Relaxed structures from a DFT study of Ge on Ga's site in Ga2O3 (C2/m)

They can include metastable forms and reference structures, such as a clean host or a free molecule. Learned potentials proposed many of the starting structures, and made any amorphous part.

A periodic cell (Ga67GeO102, charge +1), relaxed in HSE06:
170
Lattice="-3.3664 -4.563 -11.2802 -1.3865 -12.168 5.6401 -10.8923 6.084 -5.6401" pbc="T T T"
Ga -13.56 1.524 -15.263
O -13.099 -4.566 -13.473
O -13.097 -1.518 -13.485
O -13.093 1.529 -13.487
Ga -10.199 -3.04 -12.947
Ga -10.201 0.002 -12.941
O -9.216 -1.519 -12.65
O -9.219 -4.564 -12.645
Ga -13.451 -6.082 -12.317
Ga -13.438 -3.035 -12.331
Ga -13.43 0.004 -12.33
O -5.409 -4.561 -11.651
O -11.545 -6.086 -11.61
O -11.545 -3.043 -11.647
O -11.545 0.004 -11.642
O -13.596 -7.596 -10.902
O -7.461 -6.083 -10.918
O -13.592 -4.575 -10.898
O -7.468 -3.046 -10.917
O -13.594 -1.524 -10.915
Ga -11.703 -7.633 -10.269
Ga -11.703 -4.538 -10.266
Ga -11.711 -10.659 -10.241
Ga -5.568 -6.081 -10.234
Ga -5.577 -3.042 -10.235
Ga -11.71 -1.516 -10.235
Ga -11.71 1.51 -10.225
O -9.808 -7.599 -9.899
O -3.654 -6.081 -9.911
O -9.808 -4.571 -9.898
O -9.799 -1.524 -9.908
O -9.797 1.52 -9.908
Ga -8.814 -9.125 -9.626
Ga -8.802 -6.085 -9.631
Ga -8.813 -3.046 -9.624
Ga -8.811 -0.003 -9.617
O -12.045 -12.17 -9.076
O -12.047 -9.123 -9.084
O -5.911 -7.598 -9.068
O -5.91 -4.562 -9.074
O -12.047 -3.05 -9.079
O -5.923 -1.524 -9.075
O -12.048 -0.006 -9.068
O -12.05 3.029 -9.064
O -12.047 -6.086 -9.009
O -8.361 -12.16 -7.844
O -8.392 -9.106 -7.84
O -8.377 -6.083 -7.843
O -8.392 -3.062 -7.838
O -8.361 -0.011 -7.84
Ga -5.456 -13.682 -7.286
Ga -5.454 -10.64 -7.293
Ga -11.621 -9.136 -7.31
Ga -5.432 -7.6 -7.299
Ge -11.599 -6.085 -7.315
Ga -5.434 -4.561 -7.303
Ga -11.623 -3.035 -7.305
Ga -5.465 -1.524 -7.301
Ga -11.593 -0.005 -7.291
Ga -11.589 3.036 -7.286
O -4.468 -12.162 -6.999
O -10.613 -10.631 -7.009
O -4.456 -9.126 -7.003
O -10.657 -7.546 -7.037
O -4.448 -6.079 -7.009
O -10.658 -4.624 -7.034
O -4.459 -3.034 -7.009
O -10.615 -1.539 -7.002
O -10.604 1.514 -7.003
O -10.605 4.564 -7.023
Ga -8.69 -13.686 -6.69
Ga -8.695 -10.642 -6.686
Ga -8.653 -7.597 -6.675
Ga -8.653 -4.571 -6.672
Ga -2.549 -3.04 -6.688
Ga -8.698 -1.527 -6.68
Ga -8.691 1.516 -6.684
O -12.884 -6.083 -6.094
O -6.805 -13.685 -6
O -6.806 -10.633 -6.005
O -12.936 -9.114 -5.999
O -6.783 -7.597 -6.005
O -6.782 -4.567 -6.006
O -6.807 -1.535 -6.002
O -6.804 1.517 -6.004
O -8.856 -12.16 -5.277
O -8.86 -9.101 -5.287
O -8.854 -6.082 -5.286
O -2.702 -4.555 -5.276
O -8.86 -3.065 -5.281
O -2.687 -1.495 -5.276
O -8.854 -0.01 -5.271
O -8.851 3.043 -5.278
Ga -6.97 -12.167 -4.591
Ga -6.956 -9.125 -4.593
Ga -13.097 -7.637 -4.568
Ga -6.941 -6.084 -4.587
Ga -6.951 -3.04 -4.591
Ga -6.964 -0.004 -4.591
Ga -6.959 3.038 -4.596
O -5.047 -15.209 -4.274
O -5.054 -12.166 -4.266
O -5.043 -9.123 -4.268
O -11.181 -7.606 -4.296
O -5.032 -6.084 -4.267
O -11.182 -4.558 -4.29
O -5.034 -3.039 -4.272
O -11.186 -1.519 -4.259
O -5.045 -0.003 -4.275
O -11.184 1.523 -4.259
Ga -4.067 -13.688 -3.98
Ga -4.064 -10.646 -3.98
Ga -10.195 -9.128 -3.978
Ga -4.047 -7.606 -3.978
Ga -10.199 -6.083 -3.979
Ga -4.047 -4.561 -3.978
Ga -10.195 -3.037 -3.972
Ga -4.05 -1.517 -3.982
Ga -10.195 0.002 -3.97
Ga -10.193 3.044 -3.98
O -7.308 -10.641 -3.439
O -7.295 -7.603 -3.438
O -7.29 -4.564 -3.44
O -7.301 -1.526 -3.429
O -7.297 1.519 -3.437
O -3.598 -13.684 -2.206
O -3.6 -10.649 -2.204
O -9.741 -9.129 -2.206
O -3.588 -7.61 -2.201
O -9.743 -6.086 -2.209
O -3.596 -4.563 -2.201
O -9.739 -3.04 -2.195
O -3.591 -1.519 -2.207
O -3.596 1.521 -2.209
Ga -6.853 -10.644 -1.664
Ga -6.837 -7.607 -1.661
Ga -6.829 -4.566 -1.666
Ga -6.839 -1.522 -1.654
O -5.868 -12.167 -1.374
O -5.852 -9.131 -1.371
O -5.846 -6.087 -1.372
O -11.992 -4.559 -1.38
O -5.851 -3.041 -1.363
Ga -3.967 -12.167 -1.058
Ga -3.942 -9.125 -1.045
Ga -10.076 -7.61 -1.047
Ga -3.933 -6.084 -1.045
Ga -10.079 -4.569 -1.05
Ga -3.932 -3.041 -1.048
Ga -3.934 0.002 -1.049
O -2.047 -9.136 -0.355
O -8.184 -7.606 -0.367
O -2.046 -6.085 -0.356
O -8.182 -4.564 -0.372
O -2.044 -3.041 -0.357
O -4.077 -10.671 0.364
O -4.096 -7.611 0.366
O -10.235 -6.079 0.36
O -4.099 -4.559 0.368
Ga -2.206 -10.61 1.073
Ga -2.21 -7.587 1.057
Ga -2.207 -4.555 1.054
O -6.427 -9.131 1.363
O -6.433 -6.084 1.367
Ga -5.442 -10.651 1.655
Ga -5.446 -7.606 1.659
O -2.51 -12.165 2.175
O -2.549 -9.109 2.218
O -2.551 -6.073 2.214
Ga -2.086 -12.167 3.973

A periodic cell (Ga67GeO102, charge +1), relaxed in DD-r2SCAN (26.5% exact exchange):
170
Lattice="-3.3153 -4.5262 -11.2031 -1.3831 -12.0698 5.6015 -10.7797 6.0349 -5.6015" pbc="T T T"
Ga -13.401 1.511 -15.158
O -12.944 -4.53 -13.382
O -12.942 -1.506 -13.394
O -12.938 1.517 -13.396
Ga -10.085 -3.017 -12.859
Ga -10.087 0 -12.853
O -9.109 -4.529 -12.562
O -9.104 -1.508 -12.568
Ga -13.3 -6.034 -12.233
Ga -13.288 -3.012 -12.246
Ga -13.28 0.004 -12.245
O -5.335 -4.525 -11.568
O -11.414 -3.019 -11.564
O -11.414 0.003 -11.559
O -11.414 -6.038 -11.528
O -13.452 -7.534 -10.831
O -7.374 -6.034 -10.849
O -13.448 -4.539 -10.827
O -7.381 -3.022 -10.848
O -13.45 -1.512 -10.845
Ga -11.584 -10.573 -10.172
Ga -11.576 -7.571 -10.198
Ga -5.5 -6.033 -10.165
Ga -11.576 -4.503 -10.195
Ga -5.509 -3.018 -10.167
Ga -11.583 -1.504 -10.166
Ga -11.584 1.497 -10.157
O -9.7 -7.538 -9.829
O -3.605 -6.033 -9.841
O -9.7 -4.534 -9.828
O -9.692 -1.512 -9.839
O -9.69 1.508 -9.839
Ga -8.709 -9.052 -9.561
Ga -8.696 -6.037 -9.565
Ga -8.708 -3.021 -9.56
Ga -8.706 -0.003 -9.552
O -11.923 -12.072 -9.014
O -11.923 -9.049 -9.021
O -5.849 -7.537 -9.006
O -5.848 -4.526 -9.012
O -11.924 -3.026 -9.016
O -5.86 -1.512 -9.013
O -11.927 -0.007 -9.006
O -11.928 3.005 -9.002
O -11.921 -6.037 -8.946
O -8.26 -12.063 -7.792
O -8.291 -9.034 -7.789
O -8.278 -6.035 -7.79
O -8.292 -3.037 -7.786
O -8.26 -0.01 -7.788
Ga -11.501 -9.064 -7.26
Ga -5.373 -7.539 -7.25
Ge -11.478 -6.036 -7.264
Ga -5.376 -4.524 -7.254
Ga -11.503 -3.009 -7.255
Ga -5.405 -1.512 -7.252
Ga -5.396 -13.571 -7.238
Ga -5.395 -10.555 -7.245
Ga -11.475 -0.004 -7.243
Ga -11.472 3.012 -7.238
O -4.411 -12.064 -6.954
O -10.497 -10.548 -6.964
O -4.4 -9.053 -6.958
O -10.541 -7.486 -6.991
O -4.392 -6.03 -6.965
O -10.542 -4.586 -6.987
O -4.402 -3.009 -6.965
O -10.5 -1.525 -6.957
O -10.489 1.502 -6.959
O -10.49 4.527 -6.978
Ga -8.594 -13.577 -6.645
Ga -8.599 -10.558 -6.641
Ga -8.561 -7.537 -6.631
Ga -8.561 -4.533 -6.628
Ga -2.511 -3.016 -6.642
Ga -8.602 -1.514 -6.635
Ga -8.595 1.504 -6.639
O -6.727 -13.575 -5.956
O -6.729 -10.548 -5.961
O -12.8 -9.04 -5.955
O -6.708 -7.536 -5.962
O -12.748 -6.034 -6.049
O -6.707 -4.531 -5.962
O -6.73 -1.523 -5.958
O -6.727 1.504 -5.96
O -8.771 -9.027 -5.256
O -8.765 -6.034 -5.255
O -8.766 -12.063 -5.246
O -2.67 -4.518 -5.244
O -8.77 -3.041 -5.25
O -2.655 -1.483 -5.245
O -8.764 -0.01 -5.24
O -8.761 3.018 -5.246
Ga -6.899 -12.069 -4.561
Ga -6.885 -9.051 -4.564
Ga -6.871 -6.036 -4.558
Ga -6.88 -3.017 -4.562
Ga -6.892 -0.004 -4.561
Ga -6.887 3.013 -4.566
Ga -12.967 -7.574 -4.539
O -11.07 -7.544 -4.264
O -11.07 -4.523 -4.258
O -4.995 -15.087 -4.242
O -5.002 -12.068 -4.235
O -4.991 -9.05 -4.237
O -4.98 -6.035 -4.236
O -4.982 -3.016 -4.241
O -11.076 -1.507 -4.228
O -4.992 -0.004 -4.245
O -11.073 1.51 -4.228
Ga -4.018 -13.578 -3.953
Ga -4.015 -10.56 -3.953
Ga -10.087 -9.054 -3.951
Ga -3.998 -7.545 -3.951
Ga -10.089 -6.034 -3.951
Ga -3.998 -4.525 -3.952
Ga -4 -1.506 -3.957
Ga -10.085 3.019 -3.953
Ga -10.087 -3.013 -3.944
Ga -10.088 0.002 -3.943
O -7.242 -10.556 -3.416
O -7.229 -7.542 -3.415
O -7.225 -4.528 -3.417
O -7.234 -1.515 -3.407
O -7.23 1.506 -3.414
O -3.551 -13.573 -2.192
O -3.553 -10.564 -2.19
O -9.637 -9.055 -2.192
O -3.542 -7.549 -2.188
O -9.638 -6.037 -2.194
O -3.55 -4.527 -2.188
O -9.636 -3.016 -2.181
O -3.545 -1.508 -2.195
O -3.55 1.508 -2.196
Ga -6.79 -10.558 -1.654
Ga -6.774 -7.546 -1.651
Ga -6.767 -4.53 -1.656
Ga -6.777 -1.511 -1.644
O -5.807 -12.07 -1.369
O -5.791 -9.058 -1.366
O -5.786 -6.039 -1.367
O -11.874 -4.523 -1.373
O -5.792 -3.018 -1.358
Ga -3.925 -12.069 -1.051
Ga -3.9 -9.052 -1.039
Ga -9.977 -7.548 -1.039
Ga -3.892 -6.036 -1.038
Ga -9.98 -4.532 -1.042
Ga -3.891 -3.017 -1.042
Ga -3.893 0 -1.043
O -8.103 -7.545 -0.362
O -2.023 -6.037 -0.35
O -8.101 -4.528 -0.366
O -2.021 -3.018 -0.352
O -2.023 -9.063 -0.35
O -4.041 -10.586 0.356
O -4.06 -7.55 0.358
O -10.142 -6.031 0.354
O -4.063 -4.523 0.36
Ga -2.192 -7.527 1.048
Ga -2.19 -4.519 1.045
Ga -2.188 -10.526 1.063
O -6.37 -9.058 1.355
O -6.376 -6.035 1.36
Ga -5.389 -10.566 1.642
Ga -5.392 -7.545 1.647
O -2.498 -12.067 2.16
O -2.536 -9.036 2.202
O -2.539 -6.025 2.198
Ga -2.078 -12.069 3.944

A periodic cell (Ga67GeO102, charge +1), relaxed in r2SCAN:
170
Lattice="-3.3555 -4.5596 -11.2827 -1.3864 -12.1589 5.6413 -10.8701 6.0794 -5.6413" pbc="T T T"
Ga -13.524 1.522 -15.263
O -13.052 -4.564 -13.477
O -13.05 -1.517 -13.489
O -13.045 1.528 -13.491
Ga -10.18 -3.039 -12.954
Ga -10.182 0.001 -12.948
O -9.195 -4.562 -12.653
O -9.192 -1.519 -12.66
Ga -13.419 -6.078 -12.321
Ga -13.407 -3.034 -12.334
Ga -13.399 0.004 -12.333
O -11.516 -6.082 -11.608
O -5.391 -4.558 -11.648
O -11.516 -3.04 -11.644
O -11.516 0.003 -11.639
O -13.57 -7.59 -10.91
O -7.445 -6.079 -10.928
O -13.566 -4.572 -10.907
O -7.453 -3.044 -10.927
O -13.569 -1.523 -10.924
Ga -11.678 -7.627 -10.27
Ga -11.678 -4.536 -10.267
Ga -11.686 -10.651 -10.244
Ga -5.555 -6.078 -10.236
Ga -5.564 -3.04 -10.238
Ga -11.685 -1.515 -10.238
Ga -11.686 1.509 -10.228
O -9.788 -7.594 -9.896
O -3.646 -6.077 -9.909
O -9.787 -4.568 -9.895
O -9.779 -1.523 -9.906
O -9.777 1.519 -9.906
Ga -8.789 -9.119 -9.627
Ga -8.776 -6.081 -9.631
Ga -8.788 -3.043 -9.625
Ga -8.786 -0.003 -9.618
O -12.036 -12.161 -9.079
O -12.037 -9.116 -9.087
O -5.915 -7.593 -9.071
O -5.914 -4.559 -9.077
O -12.037 -3.048 -9.082
O -5.926 -1.523 -9.078
O -12.04 -0.006 -9.071
O -12.042 3.028 -9.067
O -12.036 -6.081 -9.014
O -8.325 -12.152 -7.847
O -8.356 -9.101 -7.843
O -8.341 -6.079 -7.846
O -8.356 -3.059 -7.841
O -8.324 -0.01 -7.843
Ga -5.447 -13.672 -7.292
Ga -5.446 -10.633 -7.299
Ga -11.601 -9.131 -7.315
Ga -5.424 -7.595 -7.304
Ge -11.577 -6.081 -7.318
Ga -5.427 -4.558 -7.308
Ga -11.603 -3.031 -7.31
Ga -5.457 -1.523 -7.307
Ga -11.574 -0.004 -7.297
Ga -11.57 3.034 -7.292
O -4.455 -12.153 -7.006
O -10.588 -10.625 -7.016
O -4.443 -9.12 -7.009
O -10.63 -7.543 -7.042
O -4.436 -6.075 -7.016
O -10.63 -4.618 -7.039
O -4.446 -3.031 -7.016
O -10.591 -1.537 -7.009
O -10.58 1.513 -7.011
O -10.58 4.56 -7.03
Ga -8.67 -13.677 -6.693
Ga -8.674 -10.635 -6.689
Ga -8.635 -7.592 -6.679
Ga -8.635 -4.567 -6.676
Ga -2.54 -3.038 -6.69
Ga -8.678 -1.526 -6.683
Ga -8.671 1.515 -6.687
O -12.857 -6.079 -6.084
O -6.786 -13.675 -5.996
O -6.788 -10.627 -6.001
O -12.906 -9.108 -5.995
O -6.766 -7.592 -6.001
O -6.765 -4.564 -6.002
O -6.789 -1.534 -5.998
O -6.786 1.515 -6
O -8.841 -12.152 -5.286
O -8.846 -9.095 -5.296
O -8.839 -6.078 -5.294
O -2.698 -4.552 -5.284
O -8.845 -3.063 -5.289
O -2.683 -1.495 -5.285
O -8.839 -0.01 -5.279
O -8.836 3.04 -5.286
Ga -6.957 -12.158 -4.593
Ga -6.943 -9.118 -4.595
Ga -13.072 -7.629 -4.57
Ga -6.929 -6.08 -4.589
Ga -6.938 -3.04 -4.593
Ga -6.95 -0.004 -4.593
Ga -6.945 3.035 -4.597
O -5.038 -15.199 -4.27
O -5.045 -12.157 -4.263
O -5.034 -9.116 -4.265
O -11.161 -7.6 -4.293
O -5.024 -6.08 -4.264
O -11.161 -4.556 -4.286
O -5.026 -3.038 -4.269
O -11.166 -1.518 -4.256
O -5.036 -0.004 -4.273
O -11.164 1.521 -4.256
Ga -4.053 -13.678 -3.979
Ga -4.051 -10.638 -3.979
Ga -10.17 -9.121 -3.977
Ga -4.033 -7.601 -3.976
Ga -10.172 -6.079 -3.977
Ga -4.033 -4.559 -3.977
Ga -10.17 -3.035 -3.97
Ga -4.036 -1.517 -3.982
Ga -10.17 0.002 -3.969
Ga -10.168 3.041 -3.979
O -7.312 -10.634 -3.441
O -7.299 -7.598 -3.44
O -7.294 -4.561 -3.442
O -7.304 -1.526 -3.431
O -7.3 1.517 -3.439
O -3.572 -13.673 -2.207
O -3.574 -10.642 -2.205
O -9.705 -9.122 -2.207
O -3.562 -7.605 -2.203
O -9.705 -6.081 -2.209
O -3.571 -4.56 -2.203
O -9.703 -3.038 -2.196
O -3.566 -1.519 -2.209
O -3.571 1.519 -2.211
Ga -6.845 -10.636 -1.668
Ga -6.829 -7.602 -1.665
Ga -6.821 -4.564 -1.67
Ga -6.831 -1.522 -1.658
O -5.854 -12.158 -1.381
O -5.838 -9.125 -1.378
O -5.833 -6.084 -1.379
O -11.967 -4.556 -1.385
O -5.838 -3.04 -1.369
Ga -3.958 -12.158 -1.06
Ga -10.059 -4.565 -1.05
Ga -3.925 0.001 -1.052
Ga -3.932 -9.119 -1.047
Ga -10.056 -7.604 -1.048
Ga -3.924 -6.081 -1.047
Ga -3.923 -3.04 -1.05
O -8.166 -7.601 -0.362
O -2.038 -6.081 -0.35
O -8.163 -4.562 -0.367
O -2.037 -3.04 -0.352
O -2.039 -9.129 -0.349
O -4.073 -10.663 0.357
O -4.092 -7.606 0.359
O -10.22 -6.075 0.354
O -4.094 -4.557 0.36
Ga -2.203 -10.604 1.072
Ga -2.207 -7.583 1.057
Ga -2.205 -4.553 1.053
O -6.417 -9.125 1.367
O -6.423 -6.08 1.372
Ga -5.428 -10.644 1.657
Ga -5.431 -7.601 1.661
O -2.524 -12.157 2.176
O -2.562 -9.103 2.217
O -2.565 -6.069 2.213
Ga -2.089 -12.158 3.971
